Relaxed surfaces of Zn2CdTeSe2 (Cc)

Miller indices refer to the conventional cell with roughly a = 7.3 Å, b = 12.6 Å, c = 7.3 Å, beta = 109.4°. A slab's termination, or an adsorbate's site, needn't be the most stable one. Unless it was free, the lattice is the bulk crystal's, which may come from another functional.

A (010) slab (4 Cd, 8 Se, 4 Te and 8 Zn atoms), relaxed in r2SCAN+rVV10:
24
Lattice="7.2865 0 0 2.4799 6.8561 0 0 0 25.0833" pbc="T T F"
Te 4.846 6.084 6.979
Se 7.197 2.591 7.061
Zn 5.195 3.659 7.802
Zn 0.204 0.353 7.855
Cd 8.487 3.508 9.159
Cd 3.557 0.059 9.371
Se 3.706 2.714 9.418
Se 8.581 6.133 9.488
Te 7.192 2.591 11.511
Zn 4.752 3.559 11.476
Se 4.754 6.016 11.559
Zn 9.688 6.804 11.592
Se 8.397 6.016 13.524
Zn 6.044 6.804 13.491
Te 3.548 2.591 13.572
Zn 8.395 3.559 13.607
Se 4.938 6.133 15.595
Cd 7.2 0.059 15.712
Se 7.349 2.714 15.665
Cd 4.844 3.508 15.925
Zn 3.847 0.353 17.228
Zn 1.552 3.659 17.281
Se 3.554 2.591 18.022
Te 8.489 6.084 18.104

A (101) slab (10 Cd, 20 Se, 10 Te and 20 Zn atoms), relaxed in r2SCAN+rVV10 with the first 12 atoms held:
60
Lattice="11.9326 0 0 0 12.5459 0 0 0 22.9397" pbc="T T F"
Zn 8.994 1.127 11.377
Zn 3.028 5.146 11.377
Se 1.703 3.094 11.472
Se 7.67 3.179 11.472
Se 7.412 7.194 11.468
Te 1.47 7.251 11.475
Cd 9.049 9.28 11.468
Cd 3.083 9.539 11.468
Se 1.445 11.625 11.468
Te 7.436 11.567 11.475
Zn 2.977 1.009 11.563
Zn 8.943 5.264 11.563
Te 7.222 7.194 7.049
Te 1.256 11.625 7.049
Se 7.556 3.024 7.079
Se 1.59 3.249 7.079
Se 1.445 7.182 7.189
Se 7.411 11.637 7.189
Zn 2.554 1.188 7.72
Zn 8.52 5.085 7.72
Cd 2.679 9.377 7.767
Cd 8.645 9.441 7.767
Zn 8.609 1.036 7.873
Zn 2.643 5.237 7.873
Zn 0.115 7.395 9.199
Zn 6.081 11.424 9.199
Cd 0.151 3.064 9.285
Cd 6.118 3.209 9.285
Te 4.468 0.952 9.404
Se 10.453 0.959 9.409
Se 4.486 5.314 9.409
Te 10.434 5.321 9.404
Zn 6.01 7.277 9.38
Se 4.72 9.384 9.375
Se 10.687 9.435 9.375
Zn 0.044 11.541 9.38
Se 4.453 0.947 13.539
Te 10.467 0.97 13.529
Te 4.501 5.302 13.529
Se 10.419 5.326 13.539
Zn 6.109 7.396 13.577
Se 4.715 9.434 13.568
Se 10.682 9.385 13.568
Zn 0.143 11.423 13.577
Cd 6.12 3.03 13.657
Cd 0.153 3.243 13.657
Zn 0.003 7.277 13.719
Zn 5.97 11.541 13.719
Zn 2.661 1.147 15.12
Zn 8.627 5.126 15.12
Zn 8.497 1.074 15.168
Zn 2.531 5.199 15.168
Cd 2.667 9.256 15.163
Cd 8.634 9.563 15.163
Se 1.304 7.143 15.763
Se 7.27 11.676 15.763
Se 1.593 3.141 15.866
Se 7.559 3.132 15.866
Te 7.354 7.233 15.879
Te 1.388 11.586 15.879

A (33-1) slab (10 Cd, 20 Se, 10 Te and 20 Zn atoms), relaxed in r2SCAN+rVV10 with the first 12 atoms held:
60
Lattice="7.2553 0 0 -0.0726 20.5565 0 0 0 23.0486" pbc="T T F"
Cd 2.668 0.027 11.426
Se 2.835 7.669 11.436
Zn 5.072 17.265 11.443
Se 2.725 17.947 11.392
Se 0.192 0.968 11.531
Te 0.213 11.227 11.546
Zn 0.388 13.839 11.525
Zn 0.247 3.438 11.595
Zn 5.135 6.864 11.632
Cd 2.856 10.306 11.556
Te 5.153 14.653 11.614
Se 5.231 4.395 11.656
Se 5.09 4.172 7.021
Se 5.293 14.455 7.061
Te 2.514 17.91 7.097
Te 0.233 0.785 7.165
Se 2.482 7.801 7.227
Se 0.316 11.197 7.325
Zn 7.154 3.265 7.74
Cd 4.745 6.634 7.701
Cd 4.969 16.901 7.822
Zn 2.348 10.078 7.914
Zn 0.023 13.492 7.938
Zn 2.434 20.364 7.85
Cd 3.94 13.765 9.211
Se 4.086 0.802 9.34
Zn 6.35 10.423 9.27
Se 3.993 11.123 9.304
Zn 6.428 0.016 9.442
Cd 4.117 3.46 9.374
Te 1.466 4.375 9.443
Zn 1.645 7.01 9.361
Zn 1.486 17.164 9.396
Te 6.414 7.818 9.538
Se 1.444 14.675 9.469
Se 6.449 18.101 9.593
Se 1.595 4.306 13.466
Se 1.59 14.531 13.542
Se 6.238 7.864 13.593
Te 6.246 18.097 13.628
Zn 6.513 0.154 13.7
Te 4.021 1.003 13.691
Zn 3.962 3.646 13.67
Cd 1.501 6.958 13.656
Cd 1.624 17.164 13.696
Zn 6.291 10.341 13.778
Se 3.986 11.279 13.756
Zn 3.901 13.762 13.794
Zn 4.838 6.839 15.227
Zn 2.338 10.252 15.169
Cd 7.077 13.531 15.169
Cd 0.081 3.185 15.251
Zn 4.657 16.934 15.279
Zn 2.37 20.275 15.262
Se 0.336 0.68 15.81
Se 0.184 11.048 15.794
Se 4.845 14.628 15.862
Te 4.974 4.394 15.982
Se 2.655 18.016 15.964
Te 2.64 7.862 16.054

A (22-1) slab (8 Cd, 16 Se, 8 Te and 16 Zn atoms), relaxed in r2SCAN+rVV10 with the first 19 atoms held:
48
Lattice="7.2553 0 0 1.1727 13.8518 0 0 0 26.4154" pbc="T T F"
Zn 6.381 0.076 10.864
Cd 4.102 3.489 11.312
Te 1.458 4.401 11.442
Zn 1.633 6.986 11.817
Te 6.399 7.777 12.028
Zn 6.317 10.384 12.255
Se 3.97 11.066 12.309
Cd 3.841 13.668 12.742
Se 0.192 0.73 12.989
Zn 7.502 3.161 13.426
Se 5.231 4.098 13.632
Se 2.835 7.368 13.911
Zn 5.135 6.542 13.983
Cd 2.856 9.956 14.43
Te 7.468 10.868 14.56
Zn 7.643 13.453 14.935
Te 3.981 0.392 15.146
Zn 3.899 2.999 15.373
Se 1.552 3.681 15.427
Se 1.381 5.062 7.229
Se 6.42 8.325 7.453
Te 3.717 11.64 8.028
Zn 3.426 4.742 8.109
Zn 1.119 7.28 8.223
Cd 6.189 10.632 8.628
Te 0.197 1.158 8.656
Zn 2.467 0.089 9.146
Zn 0.509 3.659 9.111
Se 5.36 4.647 9.265
Cd 5.207 7.332 9.573
Se 2.654 8.099 9.864
Zn 2.747 10.594 10.241
Se 7.694 11.478 10.542
Se 4.054 0.898 10.734
Cd 1.513 6.287 16.026
Se 6.264 7.239 16.019
Zn 6.273 9.659 16.646
Se 4.003 10.625 16.694
Se 1.572 13.734 17.047
Cd 7.193 2.418 17.07
Zn 3.962 13.115 17.305
Zn 4.837 5.97 17.458
Te 4.82 3.455 17.84
Zn 2.386 9.374 17.938
Te 2.678 6.881 18.479
Cd 6.961 12.525 18.587
Se 7.483 9.987 18.694
Se 4.901 13.701 19.339
